Relaxed point defects in YCeN2 (R-3m)

Each is one defect in a periodic cell, named by the atoms that it adds and removes. Nearby atoms may have rearranged, and its site needn't be the most stable one. Unless it was free, the lattice is the bulk crystal's, which may come from another functional.

O in place of one N atom (Ce14N27OY14, net moment 0.2 μB), relaxed in r2SCAN:
56
Lattice="7.046 6.102 0 1.7615 -9.153 0 -1.7615 7.119 -11.5548" pbc="T T T"
N 1.764 -1.015 -10.138
N 0.007 2.015 -10.129
N 3.545 2.05 -10.129
N 1.745 5.097 -10.129
N 5.29 5.086 -10.138
N 3.527 8.139 -10.141
N 5.289 11.191 -10.138
Ce 0.005 0.018 -8.687
Ce 3.528 0 -8.665
Ce 5.275 3.046 -8.686
Ce 1.766 3.054 -8.661
Ce 0.018 6.095 -8.687
Ce 3.53 6.107 -8.665
Ce 5.286 9.156 -8.665
N 3.512 -2.028 -7.19
N 1.76 1.007 -7.19
N 5.299 1.03 -7.19
N -0.003 4.082 -7.19
N 3.542 4.071 -7.19
N 5.294 7.106 -7.19
O 7.05 4.071 -7.105
Y 1.787 -1.003 -5.759
Y 5.289 -1.015 -5.776
Y 0.006 2.033 -5.777
Y 3.53 2.04 -5.777
Y 7.05 2.012 -5.759
Y 1.762 5.088 -5.776
Y 5.268 5.1 -5.759
N 1.759 -3.044 -4.38
N 0.004 -0.005 -4.38
N 3.517 -0.005 -4.376
N 7.049 0.016 -4.377
N 1.766 3.054 -4.365
N 5.296 3.057 -4.38
N 3.539 6.099 -4.377
Ce 1.768 -5.083 -2.885
Ce 3.529 -2.033 -2.884
Ce 7.051 -2.028 -2.885
Ce 1.766 1.021 -2.886
Ce 5.287 1.019 -2.886
Ce 3.527 4.07 -2.885
Ce 7.05 4.07 -2.888
N 1.769 -7.115 -1.412
N 3.529 -4.066 -1.405
N 1.767 -1.018 -1.413
N 5.288 -1.016 -1.41
N 3.526 2.037 -1.41
N 7.051 2.036 -1.41
N 5.287 5.09 -1.412
Y 3.531 -6.099 0
Y 1.765 -3.051 -0.001
Y 5.288 -3.046 -0.001
Y 0.004 0.003 -0.004
Y 3.527 0.005 -0.002
Y 7.048 0.002 -0.002
Y 5.291 3.052 -0.002
